Relaxed surfaces of In5Te3P3 (Cm)

Miller indices refer to the conventional cell with roughly a = 18.6 Å, b = 4.2 Å, c = 8.5 Å, beta = 103.2°. A slab's termination, or an adsorbate's site, needn't be the most stable one. Unless it was free, the lattice is the bulk crystal's, which may come from another functional.

A (100) slab (20 In, 12 P and 12 Te atoms), relaxed in r2SCAN+rVV10 with the first 26 atoms held:
44
Lattice="8.4906 0 0 0 8.4825 0 0 0 32.5998" pbc="T T F"
P 2.123 0.021 11.932
P 6.368 0.021 11.932
P 2.123 4.206 11.968
P 6.368 4.206 11.968
In 0 4.253 13.44
In 4.245 4.253 13.44
In 0 8.455 13.412
In 4.245 8.455 13.412
P 0 2.11 14.861
P 4.245 2.11 14.861
Te 0 6.36 15.168
Te 4.245 6.36 15.168
In 2.123 2.115 16.3
In 6.368 2.115 16.3
Te 2.123 8.215 17.807
Te 6.368 8.215 17.807
Te 2.123 4.465 17.867
Te 6.368 4.465 17.867
In 0 0.011 19.632
In 4.245 0.011 19.632
In 0 4.19 19.704
In 4.245 4.19 19.704
P 0 2.072 21.098
P 4.245 2.072 21.098
P 0 6.369 21.062
P 4.245 6.369 21.062
In 0 4.266 6.722
Te 0 1.95 8.706
Te 4.245 2.168 8.652
Te 4.245 6.313 8.709
Te 0 6.519 8.775
In 2.151 2.131 10.469
In 6.34 2.131 10.469
In 2.154 6.337 10.537
In 6.336 6.337 10.537
In 2.147 6.39 22.549
In 6.344 6.39 22.549
In 2.146 2.048 22.586
In 6.345 2.048 22.586
P 2.385 8.45 24.113
P 6.105 8.45 24.113
Te 2.131 4.229 24.295
Te 6.36 4.229 24.295
In 0 8.443 24.32

A (100) slab (10 In, 6 P and 6 Te atoms), relaxed in r2SCAN+rVV10 with the first 11 atoms held:
22
Lattice="4.2453 0 0 0 8.4825 0 0 0 31.0928" pbc="T T F"
In 0 4.253 11.933
In 0 8.455 11.905
P 0 2.11 13.354
Te 0 6.36 13.661
In 2.123 2.115 14.793
Te 2.123 8.215 16.3
Te 2.123 4.465 16.36
In 0 0.011 18.125
In 0 4.19 18.197
P 0 2.072 19.591
P 0 6.369 19.555
Te 0 1.78 7.208
Te 0 6.674 7.247
In 2.123 2.086 8.995
In 2.123 6.395 9.041
P 2.123 4.222 10.432
P 2.123 0.019 10.504
In 2.123 6.403 21.005
In 2.123 2.062 21.112
P 2.123 8.429 22.549
Te 2.123 4.289 22.813
In 0 7.392 23.812

A (001) slab (20 In, 12 P and 12 Te atoms), relaxed in r2SCAN+rVV10 with the first 20 atoms held:
44
Lattice="8.4906 0 0 2.1226 9.3759 0 0 0 30.8598" pbc="T T F"
P 2.123 4.475 12.302
P 6.368 4.475 12.302
In 4.245 3.074 12.634
In 8.491 3.074 12.634
P 4.245 7.768 13.684
P 8.491 7.768 13.684
In 2.123 6.345 14.066
In 6.368 6.345 14.066
Te 4.245 2.083 15.279
Te 8.491 2.083 15.279
In 2.123 0.232 15.43
In 6.368 0.232 15.43
Te 2.123 5.142 16.51
Te 6.368 5.142 16.51
P 4.245 8.781 17.861
P 8.491 8.781 17.861
In 2.123 7.329 18.151
In 6.368 7.329 18.151
Te 4.245 2.995 18.917
Te 8.491 2.995 18.917
In 4.235 6.406 6.753
Te 2.867 3.744 7.944
Te 5.632 3.763 7.932
P 8.493 6.867 9.387
P 4.242 7.036 9.61
In 2.162 5.632 9.973
In 6.329 5.638 9.977
Te 8.446 1.095 10.643
Te 4.29 1.064 10.672
In 8.491 8.58 11.232
In 4.241 8.807 11.341
In 6.367 1.283 19.545
In 2.124 1.267 19.626
P 2.118 6.348 20.575
P 6.373 6.311 20.571
In 4.227 4.939 20.986
In 8.508 4.933 21.012
In 2.281 8.533 21.769
In 6.199 8.492 21.762
P 6.355 0.311 21.981
P 2.133 0.639 22.158
In 6.353 2.621 23.071
Te 8.742 3.791 23.527
Te 4.015 3.881 23.544

A (010) slab (25 In, 15 P and 15 Te atoms), relaxed in r2SCAN+rVV10:
55
Lattice="8.4825 0 0 4.2147 18.2598 0 0 0 22.8306" pbc="T T F"
Te 6.359 7.257 6.352
Te 1.938 1.45 6.88
Te 6.537 1.515 6.881
P 2.126 7.635 7.043
P 6.367 13.835 7.029
P 10.545 13.855 6.996
In 4.257 0.248 7.642
In 4.157 6.276 7.629
In 8.567 6.292 7.63
In 8.475 12.614 7.6
In 4.197 12.707 7.582
Te 4.202 16.938 9.096
In 2.116 2.975 9.161
In 6.35 3.031 9.167
Te 4.476 10.443 9.25
Te 8.195 10.357 9.249
In 6.282 15.173 9.243
In 10.621 15.16 9.245
P 4.214 4.441 9.337
P 8.495 4.445 9.329
In 2.121 8.884 9.278
P 8.458 16.579 9.294
Te 1.877 1.271 11.415
Te 6.6 1.314 11.415
In 4.207 5.928 11.415
In 8.51 5.938 11.415
P 2.123 7.448 11.415
Te 6.353 7.657 11.415
In 8.441 12.216 11.415
In 4.21 12.298 11.415
P 6.355 13.712 11.415
P 10.541 13.679 11.415
In 8.467 17.996 11.415
P 4.214 4.441 13.493
P 8.495 4.445 13.501
P 8.458 16.579 13.536
In 2.121 8.884 13.552
Te 4.476 10.443 13.581
Te 8.195 10.357 13.582
In 6.282 15.173 13.587
In 10.621 15.16 13.586
In 2.116 2.975 13.67
In 6.35 3.031 13.664
Te 4.202 16.938 13.734
In 4.257 0.248 15.188
In 4.157 6.276 15.201
In 8.567 6.292 15.2
In 8.475 12.614 15.231
In 4.197 12.707 15.249
P 2.126 7.635 15.787
P 6.367 13.835 15.802
P 10.545 13.855 15.835
Te 6.537 1.515 15.949
Te 1.938 1.45 15.95
Te 6.359 7.257 16.479

A (71-2) slab (25 In, 15 P and 15 Te atoms), relaxed in r2SCAN+rVV10 with the first 11 atoms held:
55
Lattice="12.0018 0 0 -0.0179 12.8144 0 0 0 23.2497" pbc="T T F"
In 8.975 2.277 11.445
Te 4.495 8.727 11.446
In 3.017 2.257 11.527
P 4.474 4.325 11.537
P 10.515 4.327 11.591
In 3.006 6.45 11.597
In 8.979 6.41 11.597
Te 4.304 12.58 11.599
P 10.49 8.503 11.658
In 8.992 10.583 11.719
Te 10.67 0.052 11.804
Te 4.239 8.569 6.51
Te 10.688 4.382 7.027
Te 10.667 8.49 7.035
P 10.719 0.153 7.087
P 4.618 0.127 7.176
P 4.607 4.308 7.191
In 9.568 10.865 7.739
In 9.371 2.14 7.799
In 3.381 2.23 7.85
In 3.28 6.35 7.806
In 3.373 10.82 7.769
Te 7.63 6.554 9.201
In 0.012 0.131 9.289
In 6.018 0.107 9.33
P 7.433 2.226 9.426
In 5.965 4.407 9.385
Te 7.335 10.418 9.362
P 1.464 2.233 9.499
In 11.98 4.353 9.469
P 1.462 6.432 9.547
In 11.883 8.45 9.503
Te 1.604 10.705 9.906
In 6.087 4.251 13.522
P 1.408 6.387 13.62
P 7.479 6.397 13.685
In 6.021 8.496 13.741
Te 1.263 1.843 13.755
In 11.887 4.323 13.783
In 11.938 8.506 13.821
P 7.543 10.565 13.785
In 6.141 12.696 13.842
Te 1.218 10.953 13.879
Te 7.862 2.13 14.072
In 3.248 6.655 15.264
In 3.476 10.564 15.276
In 3.505 1.81 15.372
In 9.312 6.561 15.405
In 9.501 10.689 15.514
P 4.726 8.493 15.998
P 10.657 8.523 16.045
P 4.79 12.627 16.023
Te 10.015 0.367 16.125
Te 4.624 4.294 16.065
Te 10.512 4.223 16.157
